Relaxed structures from a DFT study of one Ag atom on free-standing monolayer 1H-MoS2 with one Mo vacancy

They can include metastable forms and reference structures, such as a clean host or a free molecule. Learned potentials proposed many of the starting structures, and made any amorphous part.

A slab (Mo26S54), relaxed in r2SCAN+rVV10:
80
Lattice="14.2758 8.2421 0 -14.2758 8.2421 0 0 0 17" pbc="T T F"
S -3.182 1.851 6.937
S -0.039 1.963 6.942
S -4.772 4.583 6.941
S -1.617 4.64 6.943
S 1.573 4.619 6.948
S 4.736 4.555 6.943
S -9.49 7.297 6.948
S -6.351 7.321 6.943
S -3.192 7.346 6.938
S -0.015 7.347 6.939
S 3.164 7.326 6.943
S 6.327 7.304 6.94
S 9.497 7.315 6.918
S 4.766 10.048 6.938
S -7.964 10.068 6.943
S -4.788 10.071 6.94
S -1.606 10.074 6.947
S 1.582 10.061 6.941
S 7.921 10.057 6.947
S -3.193 12.81 6.918
S 0.01 12.804 6.936
S 3.21 12.765 6.942
S 6.355 12.799 6.939
S 1.679 15.47 6.941
S 3.1 1.791 6.967
S 7.921 4.574 6.955
S 13.02 7.518 7.471
Mo 4.718 2.725 8.502
Mo -1.606 2.819 8.501
Mo 1.513 2.792 8.503
Mo -6.351 5.487 8.501
Mo -3.202 5.529 8.501
Mo -0.019 5.533 8.501
Mo 3.168 5.503 8.501
Mo 6.323 5.479 8.501
Mo 9.529 5.502 8.5
Mo -11.103 8.158 8.503
Mo -7.927 8.236 8.501
Mo -4.774 8.248 8.501
Mo 1.576 8.242 8.501
Mo 4.755 8.227 8.501
Mo 7.911 8.217 8.5
Mo -1.605 8.251 8.501
Mo 10.978 8.285 8.5
Mo 3.186 10.948 8.501
Mo -6.37 10.98 8.501
Mo -3.205 10.986 8.5
Mo -0.003 10.978 8.5
Mo 6.342 10.971 8.501
Mo 9.505 10.994 8.501
Mo -1.613 13.608 8.5
Mo 1.637 13.685 8.5
Mo 4.782 13.703 8.501
S 13.024 7.52 9.523
S 3.101 1.791 10.039
S 7.922 4.575 10.047
S -3.182 1.85 10.064
S -0.039 1.964 10.062
S -4.773 4.583 10.06
S -1.617 4.64 10.059
S 1.574 4.62 10.055
S 4.736 4.555 10.059
S -9.489 7.296 10.055
S -6.35 7.32 10.059
S -3.192 7.347 10.063
S -0.015 7.348 10.062
S 3.164 7.326 10.059
S 6.327 7.304 10.061
S 9.497 7.315 10.082
S 4.766 10.048 10.063
S -7.963 10.068 10.059
S -4.788 10.072 10.061
S -1.606 10.075 10.054
S 1.582 10.062 10.06
S 7.921 10.057 10.054
S -3.193 12.811 10.082
S 0.011 12.805 10.063
S 3.209 12.766 10.059
S 6.355 12.799 10.062
S 1.68 15.47 10.062

A slab (Mo26S54), relaxed in r2SCAN+rVV10:
80
Lattice="14.2758 8.2421 0 -14.2758 8.2421 0 0 0 17" pbc="T T F"
S -0.012 1.912 6.944
S -4.756 4.565 6.949
S 4.732 4.569 6.946
S 7.897 4.568 6.943
S -9.494 7.31 6.948
S -6.345 7.315 6.945
S -3.181 7.341 6.947
S 3.156 7.342 6.946
S 6.322 7.316 6.948
S 12.609 7.287 6.945
S -0.013 7.351 6.943
S -7.96 10.068 6.944
S -4.786 10.07 6.946
S -1.597 10.092 6.946
S 1.57 10.091 6.944
S 4.763 10.069 6.946
S 7.938 10.067 6.949
S 3.192 12.799 6.949
S 6.356 12.807 6.941
S 1.659 15.519 6.916
S 3.118 1.81 6.954
S -1.601 4.611 6.959
S 1.575 4.617 6.955
S 9.476 7.312 6.96
S 11.134 10.048 6.97
S -3.216 12.802 6.956
S -0.015 12.868 6.955
Mo 4.721 2.734 8.501
Mo -1.551 2.77 8.516
Mo 1.525 2.771 8.503
Mo -6.344 5.482 8.504
Mo -3.19 5.513 8.506
Mo -0.013 5.531 8.506
Mo 3.165 5.514 8.505
Mo 6.318 5.482 8.505
Mo 9.473 5.477 8.507
Mo -11.12 8.189 8.494
Mo -7.925 8.238 8.501
Mo -4.771 8.242 8.504
Mo 4.746 8.243 8.504
Mo 7.9 8.238 8.507
Mo 11.095 8.189 8.516
Mo -1.594 8.261 8.504
Mo 1.569 8.261 8.504
Mo -6.376 10.985 8.503
Mo -3.199 10.976 8.505
Mo -0.013 11.018 8.502
Mo 3.173 10.976 8.502
Mo 6.351 10.985 8.505
Mo 9.529 10.976 8.51
Mo 4.777 13.719 8.499
Mo -1.643 13.767 8.504
Mo 1.617 13.768 8.495
S 3.118 1.806 10.044
S -9.501 7.311 10.048
S 3.188 12.804 10.049
S -0.011 12.871 10.045
S -0.013 1.924 10.083
S -4.758 4.569 10.065
S -1.601 4.62 10.059
S 1.577 4.615 10.055
S 4.731 4.566 10.061
S 7.895 4.565 10.066
S -6.348 7.316 10.061
S -3.181 7.343 10.063
S 3.155 7.343 10.062
S 6.319 7.315 10.063
S 9.468 7.309 10.06
S 12.596 7.28 10.084
S -0.012 7.353 10.066
S -7.962 10.067 10.06
S -4.787 10.07 10.062
S -1.595 10.093 10.062
S 1.57 10.094 10.06
S 4.76 10.071 10.061
S 7.934 10.068 10.065
S 11.13 10.052 10.059
S -3.214 12.801 10.056
S 6.352 12.81 10.064
S 1.636 15.532 10.055

A slab (Mo26S54), relaxed in r2SCAN+rVV10:
80
Lattice="14.2758 8.2421 0 -14.2758 8.2421 0 0 0 17" pbc="T T F"
S 0.002 1.957 6.838
S 4.738 4.541 6.839
S -4.758 4.566 6.847
S -1.591 4.643 6.831
S 1.592 4.597 6.847
S -3.174 7.346 6.832
S 3.171 7.34 6.831
S 6.325 7.314 6.832
S 9.457 7.294 6.831
S 0.007 7.359 6.827
S 11.158 10.039 6.849
S -4.774 10.063 6.831
S -1.566 10.106 6.839
S 7.939 10.075 6.847
S -6.372 12.794 6.827
S -3.188 12.802 6.847
S -1.696 15.5 6.838
S -9.563 7.3 6.923
S -6.354 7.306 6.857
S -11.172 9.977 6.917
S -7.953 10.038 6.854
S 1.604 10.106 6.855
S 4.769 10.087 6.857
S 6.322 12.831 6.895
S 0.047 12.925 6.917
S 3.17 12.869 6.923
Mo -1.526 2.812 8.376
Mo 1.576 2.795 8.442
Mo -6.332 5.483 8.421
Mo -3.179 5.519 8.393
Mo 0.003 5.538 8.39
Mo 3.176 5.513 8.39
Mo 6.325 5.474 8.386
Mo -7.92 8.225 8.435
Mo -4.761 8.242 8.395
Mo 4.755 8.24 8.395
Mo 7.904 8.232 8.393
Mo 11.075 8.153 8.376
Mo -1.58 8.265 8.386
Mo 1.591 8.26 8.394
Mo -9.533 10.958 8.411
Mo -6.361 10.972 8.394
Mo -3.189 10.973 8.39
Mo 0.017 11.015 8.411
Mo 3.191 10.984 8.436
Mo 6.359 10.98 8.421
Mo 9.546 10.97 8.394
Mo -4.797 13.708 8.39
Mo -1.636 13.717 8.442
S 0.849 15.991 8.381
Mo -11.041 8.18 8.549
Mo 1.668 13.71 8.549
Mo 4.75 13.739 8.491
S -1.587 4.633 9.944
S 4.749 4.567 9.947
S -3.164 7.347 9.946
S 6.328 7.305 9.946
S 9.467 7.295 9.943
S -0.001 7.357 9.949
S 11.173 10.03 9.911
S -1.583 10.084 9.947
S -6.374 12.802 9.949
S 3.161 1.849 10.01
S 0 1.963 9.968
S -4.731 4.556 9.959
S 1.592 4.645 9.959
S -6.312 7.316 9.973
S 3.171 7.335 9.952
S 4.781 10.046 9.973
S -7.932 10.073 9.967
S -4.77 10.066 9.952
S 1.584 10.07 9.967
S 7.962 10.057 9.959
S -3.23 12.778 9.959
S -0.024 12.818 10.01
S 6.378 12.799 9.996
S -1.703 15.498 9.968
S -9.441 7.331 10.074
S 3.204 12.748 10.074
S 1.685 15.508 10.173

A slab (Mo26S54), relaxed in r2SCAN+rVV10:
80
Lattice="14.2758 8.2421 0 -14.2758 8.2421 0 0 0 17" pbc="T T F"
S 3.232 1.867 6.907
S -4.764 4.585 6.946
S -1.603 4.641 6.902
S 1.6 4.609 6.919
S 4.763 4.602 6.947
S 7.912 4.57 6.937
S -9.486 7.326 6.919
S -6.333 7.321 6.933
S -3.18 7.345 6.937
S 3.172 7.342 6.934
S 6.331 7.326 6.937
S 9.459 7.307 6.941
S 12.567 7.257 6.948
S -7.911 10.069 6.947
S -4.768 10.065 6.937
S -1.591 10.063 6.938
S 1.587 10.068 6.947
S 4.769 10.06 6.937
S 7.917 10.077 6.938
S 11.075 10.055 6.942
S -3.22 12.783 6.941
S -0.032 12.808 6.943
S 3.216 12.778 6.902
S -7.931 4.583 6.952
S 0.002 7.327 6.952
S -0.033 1.611 7.464
S 1.376 15.653 7.467
Mo 1.736 2.845 8.5
Mo 4.784 2.764 8.5
Mo -1.727 2.912 8.499
Mo -9.527 5.502 8.5
Mo -6.34 5.503 8.5
Mo -3.179 5.529 8.5
Mo -0.001 5.486 8.5
Mo 3.169 5.532 8.5
Mo 6.342 5.502 8.5
Mo 9.481 5.476 8.5
Mo -7.902 8.223 8.5
Mo -4.763 8.242 8.5
Mo -1.595 8.244 8.5
Mo 1.595 8.245 8.5
Mo 4.755 8.24 8.5
Mo 7.897 8.244 8.5
Mo 11.034 8.195 8.5
Mo -10.945 8.326 8.501
Mo -6.341 10.986 8.5
Mo -3.189 10.962 8.5
Mo -0.015 10.974 8.5
Mo 3.198 10.969 8.5
Mo 6.34 10.984 8.5
Mo 9.494 10.987 8.5
Mo 1.657 13.535 8.501
Mo -1.663 13.702 8.5
S -0.034 1.61 9.534
S 1.378 15.652 9.537
S -7.931 4.583 10.048
S 0.002 7.327 10.048
S 3.232 1.868 10.094
S -4.764 4.585 10.053
S -1.603 4.641 10.098
S 1.6 4.609 10.081
S 4.763 4.602 10.053
S 7.912 4.57 10.062
S -9.485 7.326 10.081
S -6.332 7.321 10.066
S -3.181 7.345 10.063
S 3.172 7.342 10.067
S 6.331 7.326 10.062
S 9.458 7.307 10.058
S 12.567 7.257 10.052
S -7.911 10.069 10.053
S -4.768 10.065 10.062
S -1.592 10.063 10.062
S 1.588 10.068 10.054
S 4.77 10.06 10.063
S 7.917 10.077 10.061
S 11.075 10.055 10.057
S -3.22 12.782 10.059
S -0.032 12.808 10.058
S 3.216 12.778 10.098

A slab (Mo26S54), relaxed in r2SCAN+rVV10:
80
Lattice="14.2758 8.2421 0 -14.2758 8.2421 0 0 0 17" pbc="T T F"
S -3.173 1.854 6.943
S 3.166 1.855 6.943
S -0.003 1.961 6.948
S -4.771 4.578 6.939
S -1.601 4.628 6.942
S 1.593 4.628 6.942
S 4.763 4.578 6.939
S -9.46 7.299 6.902
S -6.329 7.312 6.938
S -3.181 7.327 6.938
S -0.004 7.336 6.939
S 3.173 7.327 6.939
S 6.321 7.313 6.938
S 9.452 7.299 6.902
S -1.606 10.047 6.948
S 1.598 10.047 6.948
S -7.928 10.064 6.947
S -4.775 10.054 6.934
S 4.767 10.054 6.934
S 7.92 10.064 6.947
S -0.004 12.739 6.907
S -3.194 12.783 6.92
S 3.186 12.783 6.92
S -6.347 12.808 6.953
S 6.339 12.808 6.953
S -12.869 7.454 7.463
S 12.862 7.454 7.464
Mo -4.77 2.757 8.5
Mo -1.583 2.82 8.501
Mo 1.575 2.82 8.5
Mo 4.763 2.757 8.501
Mo -6.345 5.49 8.501
Mo -3.194 5.512 8.501
Mo -0.004 5.524 8.501
Mo 3.186 5.512 8.501
Mo 6.337 5.49 8.501
Mo -7.903 8.219 8.5
Mo -4.761 8.235 8.501
Mo -1.597 8.23 8.501
Mo 1.589 8.23 8.501
Mo 4.753 8.235 8.501
Mo 7.895 8.219 8.5
Mo -10.896 8.271 8.5
Mo 10.888 8.27 8.499
Mo -0.004 10.948 8.501
Mo -6.345 10.97 8.501
Mo -3.209 10.963 8.501
Mo 3.201 10.963 8.501
Mo 6.337 10.97 8.5
Mo -1.598 13.547 8.5
Mo 1.59 13.547 8.5
Mo -4.753 13.73 8.5
Mo 4.745 13.731 8.501
S -12.87 7.455 9.533
S 12.861 7.454 9.534
S -6.347 12.808 10.048
S 6.339 12.808 10.048
S -3.173 1.853 10.058
S 3.165 1.854 10.058
S -0.005 1.96 10.052
S -4.771 4.577 10.062
S -1.601 4.628 10.059
S 1.593 4.628 10.06
S 4.763 4.578 10.063
S -9.461 7.299 10.098
S -6.33 7.312 10.064
S -3.181 7.327 10.063
S -0.004 7.336 10.064
S 3.173 7.327 10.064
S 6.322 7.313 10.064
S 9.453 7.299 10.098
S -1.606 10.048 10.054
S 1.599 10.048 10.054
S -7.928 10.064 10.054
S -4.775 10.054 10.067
S 4.767 10.055 10.067
S 7.92 10.064 10.054
S -0.004 12.74 10.094
S -3.194 12.783 10.081
S 3.186 12.784 10.081

A slab (AgMo26S54, net moment 1 μB), relaxed in r2SCAN+rVV10:
81
Lattice="14.2758 8.2421 0 -14.2758 8.2421 0 0 0 17" pbc="T T F"
S -0.002 2.021 6.931
S -7.905 4.566 6.948
S 7.903 4.566 6.948
S -3.179 7.352 6.95
S -0.001 7.365 6.948
S 3.176 7.352 6.949
S -4.782 10.068 6.95
S -1.593 10.082 6.949
S 1.59 10.082 6.949
S 4.78 10.068 6.949
S -3.223 12.781 6.943
S 3.221 12.781 6.941
S -1.747 15.468 6.882
S 1.745 15.467 6.881
S -3.139 1.821 6.974
S 3.137 1.821 6.973
S -4.749 4.577 6.951
S 4.747 4.577 6.951
S -1.599 4.654 6.953
S 1.597 4.654 6.953
S -9.476 7.307 6.952
S -6.339 7.32 6.952
S 6.337 7.32 6.952
S 9.475 7.307 6.953
S -7.95 10.072 6.952
S 7.949 10.072 6.953
S -0.001 12.822 6.962
Mo -4.742 2.747 8.512
Mo 4.74 2.747 8.511
Mo -1.561 2.838 8.516
Mo 1.559 2.838 8.516
Mo -6.333 5.487 8.51
Mo -3.186 5.532 8.511
Mo 3.183 5.532 8.511
Mo 6.33 5.487 8.51
Mo -0.001 5.554 8.512
Mo -11.061 8.2 8.508
Mo -7.918 8.239 8.51
Mo -4.766 8.248 8.51
Mo 4.764 8.248 8.51
Mo 7.916 8.239 8.51
Mo 11.058 8.2 8.509
Mo -1.59 8.263 8.51
Mo 1.588 8.263 8.509
Mo -6.365 10.984 8.51
Mo -3.197 10.973 8.509
Mo -0.001 10.99 8.507
Mo 3.194 10.973 8.508
Mo 6.363 10.984 8.51
Mo -4.794 13.714 8.509
Mo -1.652 13.681 8.504
Mo 1.65 13.681 8.503
Mo 4.792 13.714 8.508
Ag 0 16.258 8.485
S -0.001 12.825 10.047
S -3.141 1.818 10.051
S 3.139 1.817 10.05
S -0.001 2.033 10.107
S -7.907 4.566 10.071
S -4.75 4.577 10.071
S 4.747 4.577 10.07
S 7.904 4.566 10.072
S -1.6 4.659 10.073
S 1.598 4.658 10.073
S -9.479 7.306 10.065
S -6.339 7.32 10.068
S 6.337 7.32 10.068
S 9.477 7.306 10.066
S -3.179 7.353 10.071
S -0.001 7.367 10.073
S 3.176 7.353 10.071
S -7.95 10.071 10.068
S -4.781 10.069 10.07
S -1.591 10.084 10.068
S 1.589 10.084 10.067
S 4.778 10.069 10.07
S 7.947 10.072 10.069
S -3.218 12.785 10.073
S 3.217 12.785 10.072
S -1.733 15.475 10.119
S 1.732 15.474 10.119

A slab (AgMo26S54, net moment 1 μB), relaxed in r2SCAN+rVV10:
81
Lattice="14.2758 8.2421 0 -14.2758 8.2421 0 0 0 17" pbc="T T F"
S -0.016 1.99 6.832
S -7.907 4.564 6.849
S -4.754 4.584 6.845
S -1.603 4.64 6.849
S -12.49 7.21 6.846
S 6.319 7.307 6.849
S 9.456 7.309 6.85
S 12.545 7.26 6.834
S -3.169 7.358 6.849
S 7.928 10.066 6.845
S -3.172 1.83 6.85
S 1.585 4.624 6.865
S 4.733 4.558 6.86
S 7.899 4.565 6.852
S -9.46 7.307 6.885
S -6.328 7.325 6.852
S 3.158 7.338 6.856
S -0.005 7.36 6.852
S -11.156 10.032 6.903
S -7.956 10.074 6.861
S -4.776 10.079 6.856
S -1.582 10.105 6.861
S 1.572 10.095 6.862
S 4.767 10.059 6.852
S -3.212 12.799 6.866
S 3.216 12.78 6.885
S 0.009 12.886 6.905
Mo -4.763 2.749 8.4
Mo 4.731 2.735 8.427
Mo -1.61 2.815 8.399
Mo 1.526 2.803 8.42
Mo -9.462 5.462 8.428
Mo -6.33 5.489 8.409
Mo -3.184 5.532 8.407
Mo -0.01 5.539 8.413
Mo 3.169 5.515 8.418
Mo 6.32 5.48 8.413
Mo 9.473 5.48 8.413
Mo -7.892 8.242 8.421
Mo 4.752 8.234 8.41
Mo 7.892 8.232 8.407
Mo 11.032 8.228 8.401
Mo -4.756 8.251 8.411
Mo -1.587 8.27 8.414
Mo 1.576 8.262 8.416
Mo -6.368 10.987 8.416
Mo -3.192 10.981 8.419
Mo -0.004 11.018 8.428
Mo 3.191 10.955 8.421
Mo 6.356 10.979 8.409
Mo -1.666 13.76 8.423
Mo -11.049 8.168 8.461
Mo 1.677 13.725 8.463
Ag 0.16 16.389 8.767
S -3.179 1.835 9.947
S 3.131 1.817 9.975
S -0.031 2.027 10.043
S -7.889 4.554 9.98
S -4.752 4.579 9.963
S -1.61 4.636 9.966
S 1.582 4.636 9.973
S 4.738 4.571 9.978
S 7.899 4.569 9.976
S -9.415 7.298 9.987
S -6.316 7.318 9.973
S 3.163 7.342 9.973
S 6.322 7.311 9.971
S 9.454 7.317 9.966
S 12.501 7.253 10.047
S -3.171 7.352 9.971
S -0.008 7.357 9.975
S -7.945 10.074 9.98
S -4.778 10.073 9.974
S -1.59 10.094 9.978
S 1.578 10.084 9.98
S 4.779 10.051 9.973
S 7.934 10.066 9.963
S 3.248 12.745 9.987
S -3.225 12.794 9.975
S -0.009 12.862 9.977
S -12.367 7.139 10.168

A slab (Mo26S54), relaxed in r2SCAN+rVV10:
80
Lattice="14.2758 8.2421 0 -14.2758 8.2421 0 0 0 17" pbc="T T F"
S -0.004 1.909 6.904
S -4.749 4.549 6.928
S 4.741 4.544 6.932
S -1.592 4.602 6.932
S 1.586 4.593 6.938
S -6.339 7.296 6.933
S -3.172 7.323 6.93
S -0.002 7.333 6.927
S 3.165 7.322 6.932
S 6.329 7.294 6.93
S 9.475 7.286 6.933
S -7.954 10.046 6.935
S -4.778 10.049 6.932
S 7.942 10.047 6.928
S 11.138 10.031 6.929
S -1.584 10.073 6.933
S 1.579 10.074 6.935
S 4.768 10.051 6.933
S -6.371 12.786 6.928
S -3.204 12.78 6.94
S 6.36 12.79 6.93
S -1.674 15.5 6.906
S -9.495 7.291 6.95
S -11.15 10.024 6.954
S 3.194 12.786 6.951
S 0 12.852 6.956
S 1.635 15.518 6.956
Mo -1.541 2.75 8.471
Mo 1.535 2.75 8.492
Mo -6.334 5.461 8.489
Mo -3.181 5.492 8.487
Mo -0.003 5.51 8.486
Mo 3.174 5.493 8.489
Mo 6.327 5.461 8.489
Mo -11.111 8.169 8.509
Mo -7.916 8.217 8.494
Mo -4.762 8.221 8.489
Mo -1.585 8.241 8.489
Mo 1.578 8.24 8.49
Mo 4.755 8.222 8.489
Mo 7.909 8.217 8.487
Mo 11.105 8.168 8.472
Mo -9.545 10.955 8.494
Mo -6.367 10.964 8.49
Mo -3.189 10.955 8.49
Mo -0.003 10.997 8.495
Mo 3.183 10.955 8.494
Mo 6.36 10.963 8.489
Mo 9.539 10.955 8.481
Mo -4.793 13.698 8.488
Mo -1.633 13.746 8.495
Mo 1.627 13.746 8.511
Mo 4.786 13.698 8.498
S -0.002 1.883 10.043
S -4.746 4.543 10.044
S 4.741 4.548 10.048
S -1.591 4.588 10.032
S 1.584 4.596 10.038
S -9.481 7.288 10.05
S -6.334 7.293 10.049
S -3.171 7.319 10.046
S 3.165 7.321 10.047
S 6.332 7.295 10.046
S 9.487 7.293 10.033
S -11.148 10.033 10.044
S -4.777 10.049 10.048
S 4.774 10.047 10.049
S 7.949 10.047 10.044
S 11.147 10.027 10.018
S -1.588 10.07 10.049
S -3.208 12.78 10.04
S -0.006 12.846 10.046
S -1.653 15.51 10.046
S -0.004 7.33 10.05
S -7.95 10.048 10.051
S 1.58 10.069 10.052
S -6.37 12.789 10.05
S 3.205 12.775 10.05
S 6.368 12.786 10.053
S 1.68 15.492 10.096
